Relaxed structures from a DFT study of these cases:
- a single Co adatom on bare monoclinic HfO2(-111)
- a 2-atom Co cluster on bare monoclinic HfO2(-111)
- a 3-atom Co cluster on bare monoclinic HfO2(-111)
- a 4-atom Co cluster on bare monoclinic HfO2(-111)
- a 5-atom Co cluster on bare monoclinic HfO2(-111)
- a 6-atom Co cluster on bare monoclinic HfO2(-111)

They can include metastable forms and reference structures, such as a clean host or a free molecule. Learned potentials proposed many of the starting structures, and made any amorphous part.

A slab (CoHf36O72, net moment 1 μB), relaxed in r2SCAN+rVV10 with the first 36 atoms held:
109
Lattice="11.8704 0 0 -4.9449 11.0328 0 0 0 27.3" pbc="T T F"
O 7.924 3.174 2
O 2.319 6.852 2
O -3.286 10.529 2
O 10.59 0.416 2.448
O 4.985 4.093 2.448
O -0.62 7.771 2.448
O 4.385 0.5 2.553
O -1.22 4.177 2.553
O 5.045 7.855 2.553
O 8.164 0.628 2.949
Hf 9.442 2.306 2.904
O 2.559 4.306 2.949
Hf 3.837 5.984 2.904
O -3.046 7.983 2.949
Hf -1.768 9.662 2.904
O 1.771 1.988 3.136
O 8.036 5.665 3.136
O 2.431 9.343 3.136
Hf 3.79 2.556 3.16
Hf -1.815 6.234 3.16
Hf 4.451 9.911 3.16
Hf 6.25 0.095 3.445
Hf 0.579 0.316 3.425
Hf 0.645 3.772 3.445
Hf 6.844 3.994 3.425
Hf 6.91 7.45 3.445
Hf 1.239 7.671 3.425
O 5.826 2.098 3.943
O 0.221 5.776 3.943
O 6.486 9.454 3.943
O -0.571 2.208 4.154
O 5.695 5.886 4.154
O 0.09 9.564 4.154
O 8.513 3.06 4.492
O 2.908 6.738 4.492
O -2.697 10.416 4.492
O 3.738 2.91 5.135
O -1.867 6.588 5.122
O 4.403 10.254 5.128
O 6.64 0.185 5.495
O 1.037 3.855 5.5
O 7.297 7.538 5.496
O 0.23 0.267 5.735
O 6.489 3.942 5.735
O 0.885 7.621 5.737
Hf 5.48 2.03 6.032
Hf -0.118 5.703 6.044
Hf 6.149 9.376 6.032
O 4.209 0.432 6.169
O -1.392 4.102 6.168
O 4.872 7.787 6.198
Hf -0.28 2.247 6.274
Hf 5.98 5.924 6.278
Hf 0.37 9.6 6.27
Hf 8.54 3.547 6.497
Hf 2.929 7.194 6.495
Hf -2.669 10.901 6.496
O 9.646 1.678 6.576
O 4.044 5.35 6.588
O -1.556 9.03 6.601
Hf 8.382 0.098 6.722
Hf -2.832 7.426 6.741
Hf 2.761 3.767 6.763
O 8.017 5.52 7.04
O 2.436 9.193 7.026
O 1.767 1.842 7.053
O 7.218 1.923 7.277
O 1.621 5.602 7.28
O -3.984 9.282 7.278
O -1.145 6.512 7.622
O 5.178 10.241 7.64
O 4.51 2.87 7.66
O -0.261 2.729 8.281
O 6.013 6.418 8.287
O 0.459 10.187 8.261
O 8.829 3.567 8.611
O 3.234 7.27 8.634
O -2.351 10.931 8.617
O 8.046 0.009 8.816
O -3.183 7.364 8.846
O 2.424 3.705 8.859
Hf 2.156 9.137 9.223
Hf 1.415 1.81 9.349
Hf 7.613 2.005 9.329
Hf 7.67 5.457 9.345
O 0.787 7.533 9.262
Hf -3.598 9.371 9.326
Hf 2.004 5.717 9.4
O 0.239 0.129 9.615
Hf 4.471 3.233 9.626
O 6.486 3.781 9.614
Hf -1.186 6.89 9.622
Hf 5.148 10.597 9.606
O 0.079 5.169 9.813
Hf -0.536 10.835 9.837
O 5.728 1.444 9.909
Hf -1.193 3.488 9.87
Hf 5.086 7.151 9.888
O 6.371 8.843 9.852
O 9.477 1.603 10.216
O 3.937 5.26 10.18
O -1.737 8.99 10.228
O 3.283 1.679 10.315
O -2.359 5.333 10.337
O 3.95 9.074 10.305
O 0.33 2.619 10.773
O 6.609 6.281 10.779
O 0.96 9.794 10.789
Co 0.873 7.887 11.252

A slab (CoHf36O72, net moment 3 μB), relaxed in r2SCAN+rVV10 with the first 36 atoms held:
109
Lattice="11.8704 0 0 -4.9449 11.0328 0 0 0 27.3" pbc="T T F"
O 7.924 3.174 2
O 2.319 6.852 2
O -3.286 10.529 2
O 10.59 0.416 2.448
O 4.985 4.093 2.448
O -0.62 7.771 2.448
O 4.385 0.5 2.553
O -1.22 4.177 2.553
O 5.045 7.855 2.553
O 8.164 0.628 2.949
Hf 9.442 2.306 2.904
O 2.559 4.306 2.949
Hf 3.837 5.984 2.904
O -3.046 7.983 2.949
Hf -1.768 9.662 2.904
O 1.771 1.988 3.136
O 8.036 5.665 3.136
O 2.431 9.343 3.136
Hf 3.79 2.556 3.16
Hf -1.815 6.234 3.16
Hf 4.451 9.911 3.16
Hf 6.25 0.095 3.445
Hf 0.579 0.316 3.425
Hf 0.645 3.772 3.445
Hf 6.844 3.994 3.425
Hf 6.91 7.45 3.445
Hf 1.239 7.671 3.425
O 5.826 2.098 3.943
O 0.221 5.776 3.943
O 6.486 9.454 3.943
O -0.571 2.208 4.154
O 5.695 5.886 4.154
O 0.09 9.564 4.154
O 8.513 3.06 4.492
O 2.908 6.738 4.492
O -2.697 10.416 4.492
O 3.733 2.894 5.132
O -1.87 6.567 5.128
O 4.396 10.243 5.134
O 6.636 0.177 5.499
O 1.029 3.844 5.498
O 7.295 7.54 5.495
O 0.231 0.265 5.731
O 6.491 3.939 5.732
O 0.885 7.62 5.733
Hf 5.479 2.027 6.032
Hf -0.108 5.701 6.04
Hf 6.141 9.375 6.035
O 4.215 0.429 6.202
O -1.383 4.103 6.23
O 4.872 7.785 6.208
Hf -0.291 2.235 6.276
Hf 5.983 5.922 6.274
Hf 0.375 9.594 6.277
Hf 8.535 3.533 6.49
Hf 2.924 7.201 6.516
Hf -2.67 10.89 6.49
O 9.63 1.668 6.554
O 4.047 5.351 6.579
O -1.572 9.035 6.574
Hf 8.37 0.071 6.745
Hf 2.765 3.776 6.749
Hf -2.838 7.433 6.737
O 8.034 5.513 7.036
O 1.761 1.839 7.063
O 2.422 9.187 7.051
O 7.215 1.915 7.28
O 1.618 5.595 7.27
O -3.991 9.281 7.281
O 4.517 2.889 7.642
O -1.094 6.586 7.626
O 5.188 10.257 7.649
O -0.297 2.606 8.308
O 6.03 6.42 8.274
O 0.398 10.064 8.29
O 8.824 3.552 8.609
O 3.217 7.248 8.65
O -2.403 10.94 8.621
O 2.427 3.674 8.83
O -3.171 7.361 8.832
O 3.09 11.028 8.838
Hf 1.44 1.757 9.306
Hf 7.591 1.991 9.33
Hf 7.665 5.469 9.345
Hf -3.601 9.366 9.334
Hf 2.028 5.667 9.425
Hf 2.068 9.118 9.35
Hf 4.468 3.228 9.613
O 6.495 3.785 9.624
Hf -1.146 6.891 9.596
O 0.858 7.449 9.632
Hf 5.127 10.573 9.622
O 0.231 0.131 9.718
O 0.026 5.086 9.654
O 5.695 1.467 9.844
Hf -1.274 3.455 9.825
O 6.359 8.839 9.81
Hf 5.082 7.151 9.864
Hf -0.524 10.814 9.884
O 3.996 5.258 10.139
O 9.466 1.61 10.24
O -1.738 8.966 10.216
O 3.261 1.678 10.325
O -2.343 5.344 10.318
O 3.937 9.045 10.33
O 0.366 2.687 10.814
O 6.616 6.301 10.771
O 0.99 9.947 10.779
Co 0.994 4.35 11.551

A slab (CoHf36O72, net moment 1 μB), relaxed in r2SCAN+rVV10 with the first 36 atoms held:
109
Lattice="11.8704 0 0 -4.9449 11.0328 0 0 0 27.3" pbc="T T F"
O 7.924 3.174 2
O 2.319 6.852 2
O -3.286 10.529 2
O 10.59 0.416 2.448
O 4.985 4.093 2.448
O -0.62 7.771 2.448
O 4.385 0.5 2.553
O -1.22 4.177 2.553
O 5.045 7.855 2.553
O 8.164 0.628 2.949
Hf 9.442 2.306 2.904
O 2.559 4.306 2.949
Hf 3.837 5.984 2.904
O -3.046 7.983 2.949
Hf -1.768 9.662 2.904
O 1.771 1.988 3.136
O 8.036 5.665 3.136
O 2.431 9.343 3.136
Hf 3.79 2.556 3.16
Hf -1.815 6.234 3.16
Hf 4.451 9.911 3.16
Hf 6.25 0.095 3.445
Hf 0.579 0.316 3.425
Hf 0.645 3.772 3.445
Hf 6.844 3.994 3.425
Hf 6.91 7.45 3.445
Hf 1.239 7.671 3.425
O 5.826 2.098 3.943
O 0.221 5.776 3.943
O 6.486 9.454 3.943
O -0.571 2.208 4.154
O 5.695 5.886 4.154
O 0.09 9.564 4.154
O 8.513 3.06 4.492
O 2.908 6.738 4.492
O -2.697 10.416 4.492
O 3.719 2.896 5.136
O -1.867 6.558 5.133
O 4.405 10.268 5.126
O 6.634 0.182 5.496
O 1.043 3.854 5.509
O 7.297 7.53 5.493
O 0.238 0.276 5.746
O 6.5 3.95 5.723
O 0.881 7.607 5.745
Hf 5.475 2.034 6.026
Hf -0.098 5.689 6.046
Hf 6.141 9.377 6.027
O 4.216 0.424 6.209
O -1.393 4.108 6.192
O 4.869 7.793 6.183
Hf -0.279 2.252 6.281
Hf 5.969 5.925 6.28
Hf 0.369 9.591 6.27
Hf 8.537 3.542 6.491
Hf 2.922 7.207 6.496
Hf -2.67 10.895 6.507
O 9.649 1.681 6.601
O 4.034 5.358 6.558
O -1.579 9.015 6.551
Hf 8.367 0.086 6.727
Hf -2.837 7.427 6.726
Hf 2.79 3.765 6.8
O 2.422 9.203 7.024
O 1.763 1.852 7.109
O 8.015 5.515 7.059
O 7.219 1.935 7.277
O 1.622 5.58 7.322
O -4.008 9.257 7.273
O 4.541 2.907 7.607
O -1.104 6.541 7.648
O 5.166 10.23 7.641
O -0.259 2.782 8.29
O 5.995 6.424 8.287
O 0.372 9.991 8.289
O 8.776 3.591 8.63
O 3.242 7.26 8.586
O -2.378 10.848 8.587
O 8.028 0.018 8.814
O -3.192 7.355 8.832
O 2.517 3.712 8.97
Hf 7.612 1.997 9.334
Hf 7.663 5.479 9.321
Hf 2.072 9.136 9.321
Hf -3.616 9.351 9.315
Hf 1.374 1.789 9.373
Hf 2.018 5.733 9.45
O 0.208 0.142 9.554
Hf -1.145 6.889 9.611
O 0.868 7.469 9.583
Hf 5.116 10.635 9.597
Hf 4.431 2.871 9.655
O 5.728 1.309 9.782
O 6.503 3.765 9.849
Hf -1.201 3.505 9.876
O 0.088 5.169 9.897
Hf 5.026 7.295 9.86
O 6.362 8.902 9.912
Hf -0.566 10.678 9.904
O 9.47 1.617 10.21
O -2.363 5.371 10.316
O -1.757 8.909 10.25
O 3.922 9.116 10.3
O 3.187 1.443 10.394
O 3.61 5.952 10.741
O 0.288 2.602 10.788
Co 5.122 4.787 10.831
O 6.563 6.315 10.784
O 0.992 9.87 10.788

A slab (CoHf36O72, net moment 3 μB), relaxed in PBEsol with the first 36 atoms held:
109
Lattice="11.8704 0 0 -4.9449 11.0328 0 0 0 27.3" pbc="T T F"
O 7.924 3.174 2
O 2.319 6.852 2
O -3.286 10.529 2
O 10.59 0.416 2.448
O 4.985 4.093 2.448
O -0.62 7.771 2.448
O 4.385 0.5 2.553
O -1.22 4.177 2.553
O 5.045 7.855 2.553
O 8.164 0.628 2.949
Hf 9.442 2.306 2.904
O 2.559 4.306 2.949
Hf 3.837 5.984 2.904
O -3.046 7.983 2.949
Hf -1.768 9.662 2.904
O 1.771 1.988 3.136
O 8.036 5.665 3.136
O 2.431 9.343 3.136
Hf 3.79 2.556 3.16
Hf -1.815 6.234 3.16
Hf 4.451 9.911 3.16
Hf 6.25 0.095 3.445
Hf 0.579 0.316 3.425
Hf 0.645 3.772 3.445
Hf 6.844 3.994 3.425
Hf 6.91 7.45 3.445
Hf 1.239 7.671 3.425
O 5.826 2.098 3.943
O 0.221 5.776 3.943
O 6.486 9.454 3.943
O -0.571 2.208 4.154
O 5.695 5.886 4.154
O 0.09 9.564 4.154
O 8.513 3.06 4.492
O 2.908 6.738 4.492
O -2.697 10.416 4.492
O 3.732 2.893 5.13
O -1.87 6.567 5.128
O 4.396 10.242 5.133
O 6.634 0.178 5.497
O 1.026 3.844 5.496
O 7.294 7.541 5.494
O 0.232 0.264 5.728
O 6.493 3.938 5.729
O 0.886 7.619 5.729
Hf 5.476 2.022 6.026
Hf -0.109 5.695 6.033
Hf 6.138 9.37 6.028
O 4.211 0.427 6.196
O -1.387 4.102 6.224
O 4.869 7.783 6.202
Hf -0.289 2.237 6.274
Hf 5.986 5.923 6.27
Hf 0.378 9.595 6.272
Hf 8.53 3.532 6.489
Hf 2.919 7.198 6.516
Hf -2.675 10.888 6.489
O 9.632 1.668 6.557
O 4.05 5.353 6.581
O -1.571 9.036 6.577
Hf 8.371 0.074 6.747
Hf 2.767 3.781 6.748
Hf -2.837 7.436 6.739
O 8.029 5.513 7.035
O 1.756 1.839 7.063
O 2.416 9.187 7.051
O 7.216 1.912 7.276
O 1.618 5.593 7.263
O -3.99 9.279 7.278
O 4.516 2.886 7.635
O -1.097 6.579 7.622
O 5.185 10.252 7.643
O -0.294 2.623 8.305
O 6.035 6.437 8.267
O 0.402 10.079 8.283
O 8.819 3.554 8.608
O 3.218 7.25 8.648
O -2.406 10.943 8.619
O 2.43 3.675 8.822
O -3.171 7.363 8.829
O 3.089 11.027 8.834
Hf 1.442 1.756 9.295
Hf 7.591 1.991 9.324
Hf 7.664 5.467 9.337
Hf 2.067 9.114 9.342
Hf -3.599 9.369 9.329
Hf 2.037 5.666 9.424
Hf 4.467 3.228 9.605
O 6.492 3.784 9.61
Hf -1.148 6.892 9.589
O 0.856 7.445 9.62
Hf 5.125 10.573 9.613
O 0.228 0.136 9.707
O 0.03 5.08 9.662
Hf -1.28 3.452 9.823
O 6.363 8.846 9.829
O 5.699 1.471 9.861
Hf 5.086 7.153 9.858
Hf -0.52 10.815 9.877
O 4.001 5.257 10.133
O 9.465 1.607 10.231
O -1.737 8.966 10.206
O 3.264 1.677 10.309
O -2.342 5.348 10.304
O 3.937 9.047 10.317
O 0.366 2.68 10.818
O 6.613 6.292 10.764
O 0.987 9.937 10.772
Co 0.945 4.352 11.468

A slab (CoHf36O72, net moment 3 μB), relaxed in rev-vdW-DF2 with the first 36 atoms held:
109
Lattice="11.8704 0 0 -4.9449 11.0328 0 0 0 27.3" pbc="T T F"
O 7.924 3.174 2
O 2.319 6.852 2
O -3.286 10.529 2
O 10.59 0.416 2.448
O 4.985 4.093 2.448
O -0.62 7.771 2.448
O 4.385 0.5 2.553
O -1.22 4.177 2.553
O 5.045 7.855 2.553
O 8.164 0.628 2.949
Hf 9.442 2.306 2.904
O 2.559 4.306 2.949
Hf 3.837 5.984 2.904
O -3.046 7.983 2.949
Hf -1.768 9.662 2.904
O 1.771 1.988 3.136
O 8.036 5.665 3.136
O 2.431 9.343 3.136
Hf 3.79 2.556 3.16
Hf -1.815 6.234 3.16
Hf 4.451 9.911 3.16
Hf 6.25 0.095 3.445
Hf 0.579 0.316 3.425
Hf 0.645 3.772 3.445
Hf 6.844 3.994 3.425
Hf 6.91 7.45 3.445
Hf 1.239 7.671 3.425
O 5.826 2.098 3.943
O 0.221 5.776 3.943
O 6.486 9.454 3.943
O -0.571 2.208 4.154
O 5.695 5.886 4.154
O 0.09 9.564 4.154
O 8.513 3.06 4.492
O 2.908 6.738 4.492
O -2.697 10.416 4.492
O 3.728 2.894 5.146
O -1.874 6.568 5.142
O 4.391 10.242 5.148
O 6.638 0.179 5.512
O 1.031 3.846 5.51
O 7.298 7.542 5.508
O 0.228 0.261 5.748
O 6.489 3.936 5.75
O 0.883 7.617 5.751
Hf 5.476 2.025 6.047
Hf 6.139 9.373 6.05
Hf -0.11 5.699 6.055
O 4.21 0.426 6.221
O -1.388 4.1 6.247
O 4.867 7.782 6.228
Hf -0.29 2.237 6.298
Hf 5.985 5.924 6.296
Hf 0.377 9.596 6.299
Hf 8.527 3.525 6.51
Hf 2.916 7.192 6.538
Hf -2.678 10.883 6.511
O 9.629 1.662 6.573
O 4.047 5.346 6.602
O -1.574 9.03 6.596
Hf 8.369 0.064 6.776
Hf 2.763 3.769 6.779
Hf -2.839 7.426 6.768
O 1.755 1.835 7.092
O 8.029 5.509 7.064
O 2.415 9.183 7.08
O 7.208 1.905 7.316
O 1.61 5.587 7.306
O -3.997 9.273 7.317
O 4.518 2.878 7.679
O -1.093 6.574 7.664
O 5.19 10.246 7.688
O -0.307 2.601 8.348
O 6.021 6.415 8.315
O 0.389 10.059 8.332
O 8.822 3.548 8.644
O 3.216 7.243 8.686
O -2.404 10.938 8.656
O 2.426 3.666 8.872
O -3.172 7.354 8.876
O 3.088 11.017 8.881
Hf 1.435 1.751 9.354
Hf 7.588 1.984 9.378
Hf 7.661 5.463 9.396
Hf 2.063 9.11 9.401
Hf -3.604 9.362 9.382
Hf 2.028 5.659 9.478
Hf -1.152 6.88 9.648
Hf 4.463 3.217 9.664
O 6.489 3.778 9.675
O 0.024 5.071 9.705
O 0.853 7.44 9.69
Hf 5.121 10.564 9.674
O 0.226 0.128 9.781
O 5.693 1.456 9.909
Hf -1.284 3.442 9.885
Hf 5.075 7.14 9.923
O 6.356 8.83 9.871
Hf -0.532 10.802 9.943
O 3.99 5.25 10.212
O 9.454 1.601 10.309
O -1.749 8.959 10.284
O 3.253 1.666 10.39
O -2.35 5.334 10.384
O 3.929 9.035 10.397
O 6.615 6.288 10.836
O 0.988 9.933 10.844
O 0.37 2.682 10.882
Co 0.971 4.357 11.612

A slab (Co2Hf36O72, net moment 4 μB), relaxed in r2SCAN+rVV10 with the first 36 atoms held:
110
Lattice="11.8704 0 0 -4.9449 11.0328 0 0 0 27.3" pbc="T T F"
O 7.924 3.174 2
O 2.319 6.852 2
O -3.286 10.529 2
O 10.59 0.416 2.448
O 4.985 4.093 2.448
O -0.62 7.771 2.448
O 4.385 0.5 2.553
O -1.22 4.177 2.553
O 5.045 7.855 2.553
O 8.164 0.628 2.949
Hf 9.442 2.306 2.904
O 2.559 4.306 2.949
Hf 3.837 5.984 2.904
O -3.046 7.983 2.949
Hf -1.768 9.662 2.904
O 1.771 1.988 3.136
O 8.036 5.665 3.136
O 2.431 9.343 3.136
Hf 3.79 2.556 3.16
Hf -1.815 6.234 3.16
Hf 4.451 9.911 3.16
Hf 6.25 0.095 3.445
Hf 0.579 0.316 3.425
Hf 0.645 3.772 3.445
Hf 6.844 3.994 3.425
Hf 6.91 7.45 3.445
Hf 1.239 7.671 3.425
O 5.826 2.098 3.943
O 0.221 5.776 3.943
O 6.486 9.454 3.943
O -0.571 2.208 4.154
O 5.695 5.886 4.154
O 0.09 9.564 4.154
O 8.513 3.06 4.492
O 2.908 6.738 4.492
O -2.697 10.416 4.492
O 3.736 2.91 5.122
O -1.862 6.574 5.129
O 4.397 10.267 5.136
O 6.64 0.169 5.499
O 1.033 3.862 5.498
O 7.3 7.538 5.494
O 0.226 0.266 5.735
O 6.491 3.948 5.733
O 0.893 7.623 5.733
Hf -0.115 5.696 6.032
Hf 6.138 9.386 6.031
Hf 5.489 2.028 6.051
O 4.216 0.423 6.185
O -1.393 4.109 6.197
O 4.868 7.789 6.16
Hf -0.282 2.249 6.277
Hf 5.975 5.923 6.271
Hf 0.38 9.599 6.269
Hf 8.531 3.512 6.495
Hf 2.936 7.229 6.495
Hf -2.671 10.9 6.492
O 9.655 1.673 6.591
O 4.05 5.36 6.613
O -1.57 9.03 6.565
Hf 2.78 3.748 6.745
Hf -2.829 7.45 6.722
Hf 8.364 0.094 6.763
O 1.757 1.842 7.043
O 8.042 5.513 7.028
O 2.425 9.204 7.062
O 7.231 1.922 7.261
O 1.623 5.61 7.28
O -3.996 9.273 7.277
O 4.458 2.834 7.623
O -1.078 6.573 7.641
O 5.171 10.222 7.661
O -0.239 2.756 8.284
O 6.067 6.529 8.26
O 0.385 10.046 8.284
O 8.854 3.602 8.642
O 3.254 7.266 8.617
O -2.39 10.913 8.602
O -3.162 7.362 8.819
O 8.035 0.033 8.865
O 2.426 3.694 8.857
O 6.399 3.875 9.248
Hf 7.764 5.456 9.22
Hf 1.41 1.782 9.339
Hf 2.01 5.707 9.324
Hf -3.609 9.354 9.325
Hf 7.656 2.047 9.418
Hf 2.074 9.18 9.362
O 0.224 0.104 9.611
Hf 4.421 3.237 9.638
Hf -1.115 6.919 9.608
Hf 5.136 10.588 9.625
O 5.668 1.457 9.732
O 0.903 7.497 9.652
O 0.111 5.178 9.849
Hf 5.065 7.159 9.836
Hf -0.574 10.814 9.844
Hf -1.16 3.482 9.888
O 6.392 8.797 9.935
O 9.592 1.582 10.16
O 3.864 5.334 10.224
O -1.739 8.966 10.223
O 3.255 1.64 10.326
O -2.313 5.401 10.306
O 3.939 9.036 10.323
O 0.36 2.607 10.778
O 6.557 6.086 10.784
O 0.99 10.03 10.787
Co 6.421 4.216 11.356
Co 6.198 2.053 11.605

A slab (Co2Hf36O72, net moment 4 μB), relaxed in r2SCAN+rVV10 with the first 36 atoms held:
110
Lattice="11.8704 0 0 -4.9449 11.0328 0 0 0 27.3" pbc="T T F"
O 7.924 3.174 2
O 2.319 6.852 2
O -3.286 10.529 2
O 10.59 0.416 2.448
O 4.985 4.093 2.448
O -0.62 7.771 2.448
O 4.385 0.5 2.553
O -1.22 4.177 2.553
O 5.045 7.855 2.553
O 8.164 0.628 2.949
Hf 9.442 2.306 2.904
O 2.559 4.306 2.949
Hf 3.837 5.984 2.904
O -3.046 7.983 2.949
Hf -1.768 9.662 2.904
O 1.771 1.988 3.136
O 8.036 5.665 3.136
O 2.431 9.343 3.136
Hf 3.79 2.556 3.16
Hf -1.815 6.234 3.16
Hf 4.451 9.911 3.16
Hf 6.25 0.095 3.445
Hf 0.579 0.316 3.425
Hf 0.645 3.772 3.445
Hf 6.844 3.994 3.425
Hf 6.91 7.45 3.445
Hf 1.239 7.671 3.425
O 5.826 2.098 3.943
O 0.221 5.776 3.943
O 6.486 9.454 3.943
O -0.571 2.208 4.154
O 5.695 5.886 4.154
O 0.09 9.564 4.154
O 8.513 3.06 4.492
O 2.908 6.738 4.492
O -2.697 10.416 4.492
O 3.741 2.893 5.128
O -1.871 6.578 5.139
O 4.395 10.26 5.121
O 6.633 0.184 5.496
O 1.035 3.859 5.496
O 7.299 7.522 5.5
O 0.223 0.267 5.733
O 6.5 3.947 5.731
O 0.884 7.62 5.734
Hf 5.488 2.024 6.029
Hf -0.126 5.709 6.033
Hf 6.151 9.377 6.04
O 4.218 0.429 6.219
O -1.39 4.106 6.176
O 4.875 7.781 6.187
Hf -0.287 2.241 6.272
Hf 5.983 5.921 6.274
Hf 0.374 9.601 6.288
Hf 8.546 3.545 6.498
Hf 2.931 7.226 6.497
Hf -2.677 10.86 6.496
O 9.654 1.675 6.601
O 4.033 5.357 6.567
O -1.563 9.019 6.572
Hf 8.371 0.074 6.73
Hf 2.773 3.775 6.722
Hf -2.845 7.446 6.769
O 1.783 1.825 7.03
O 2.408 9.202 7.044
O 8.033 5.518 7.07
O 7.228 1.932 7.275
O 1.609 5.604 7.279
O -3.987 9.277 7.256
O 4.532 2.913 7.629
O 5.114 10.2 7.614
O -1.088 6.547 7.666
O -0.197 2.803 8.273
O 5.993 6.378 8.285
O 0.373 10.041 8.313
O 8.878 3.558 8.621
O 3.212 7.245 8.614
O -2.359 10.914 8.64
O 8.018 0.006 8.835
O 2.437 3.689 8.81
O -3.162 7.393 8.867
Hf 1.506 1.763 9.234
O 0.114 0.174 9.327
Hf 7.626 2.016 9.322
Hf 2.008 5.679 9.33
Hf 7.683 5.492 9.357
Hf 2.036 9.138 9.363
Hf -3.639 9.401 9.426
Hf 4.5 3.276 9.59
O 6.525 3.807 9.643
Hf -1.127 6.863 9.642
Hf 5.072 10.568 9.591
O 0.881 7.442 9.67
O 6.307 8.84 9.74
O 5.719 1.496 9.824
Hf -1.179 3.433 9.858
O 0.124 5.095 9.914
Hf 5.061 7.167 9.862
Hf -0.519 10.893 9.911
O 9.476 1.602 10.231
O 3.872 5.287 10.22
O 3.32 1.768 10.278
O -2.323 5.331 10.331
O -1.674 8.859 10.35
O 3.898 9.023 10.337
O 0.311 2.383 10.804
O 6.599 6.321 10.772
O 0.995 9.989 10.797
Co 0.6 0.487 11.404
Co -2.581 9.926 11.758

A slab (Co2Hf36O72, net moment 4 μB), relaxed in r2SCAN+rVV10 with the first 36 atoms held:
110
Lattice="11.8704 0 0 -4.9449 11.0328 0 0 0 27.3" pbc="T T F"
O 7.924 3.174 2
O 2.319 6.852 2
O -3.286 10.529 2
O 10.59 0.416 2.448
O 4.985 4.093 2.448
O -0.62 7.771 2.448
O 4.385 0.5 2.553
O -1.22 4.177 2.553
O 5.045 7.855 2.553
O 8.164 0.628 2.949
Hf 9.442 2.306 2.904
O 2.559 4.306 2.949
Hf 3.837 5.984 2.904
O -3.046 7.983 2.949
Hf -1.768 9.662 2.904
O 1.771 1.988 3.136
O 8.036 5.665 3.136
O 2.431 9.343 3.136
Hf 3.79 2.556 3.16
Hf -1.815 6.234 3.16
Hf 4.451 9.911 3.16
Hf 6.25 0.095 3.445
Hf 0.579 0.316 3.425
Hf 0.645 3.772 3.445
Hf 6.844 3.994 3.425
Hf 6.91 7.45 3.445
Hf 1.239 7.671 3.425
O 5.826 2.098 3.943
O 0.221 5.776 3.943
O 6.486 9.454 3.943
O -0.571 2.208 4.154
O 5.695 5.886 4.154
O 0.09 9.564 4.154
O 8.513 3.06 4.492
O 2.908 6.738 4.492
O -2.697 10.416 4.492
O 3.728 2.893 5.132
O -1.871 6.568 5.132
O 4.401 10.26 5.128
O 6.635 0.179 5.5
O 1.037 3.853 5.504
O 7.297 7.532 5.496
O 0.237 0.275 5.739
O 6.495 3.947 5.731
O 0.876 7.617 5.739
Hf 5.472 2.036 6.037
Hf -0.096 5.695 6.047
Hf 6.138 9.375 6.028
O 4.212 0.418 6.189
O -1.391 4.108 6.195
O 4.874 7.793 6.198
Hf -0.29 2.254 6.265
Hf 5.975 5.927 6.288
Hf 0.371 9.592 6.269
Hf 8.535 3.548 6.5
O 4.042 5.356 6.54
Hf 2.915 7.202 6.506
Hf -2.664 10.883 6.484
O 9.65 1.676 6.585
O -1.576 9.018 6.581
Hf 8.368 0.087 6.728
Hf -2.846 7.415 6.737
Hf 2.796 3.797 6.776
O 2.423 9.198 7.04
O 1.76 1.85 7.077
O 8.006 5.516 7.067
O 7.227 1.933 7.278
O 1.608 5.598 7.305
O -4.004 9.264 7.277
O 4.52 2.859 7.635
O -1.128 6.531 7.646
O 5.18 10.245 7.642
O -0.25 2.752 8.302
O 5.952 6.381 8.312
O 0.402 10.056 8.283
O 8.854 3.558 8.624
O 3.254 7.229 8.575
O -2.389 10.9 8.589
O 8.039 0.03 8.816
O -3.214 7.358 8.85
O 2.566 3.767 8.874
Hf 1.438 1.748 9.229
Hf 7.633 2.004 9.326
Hf 2.084 9.119 9.316
Hf -3.614 9.361 9.315
Hf 7.588 5.47 9.376
Hf 1.999 5.734 9.517
O 0.833 7.481 9.531
O 0.227 0.169 9.586
O 6.488 3.738 9.641
Hf -1.176 6.888 9.602
Hf 5.128 10.65 9.596
Hf 4.515 3.006 9.709
O 5.728 1.367 9.868
Hf -1.194 3.504 9.876
O 0.054 5.174 9.883
Hf 5.021 7.304 9.896
O 6.371 8.909 9.924
Hf -0.528 10.712 9.896
O 9.515 1.631 10.241
O -1.753 8.941 10.227
O 3.21 1.517 10.346
O -2.379 5.344 10.321
O 3.932 9.15 10.283
O 0.466 2.671 10.8
O 6.467 6.25 10.794
O 0.998 9.872 10.779
O 3.44 6.357 10.875
Co 2.22 3.196 11.548
Co 3.874 4.703 11.646
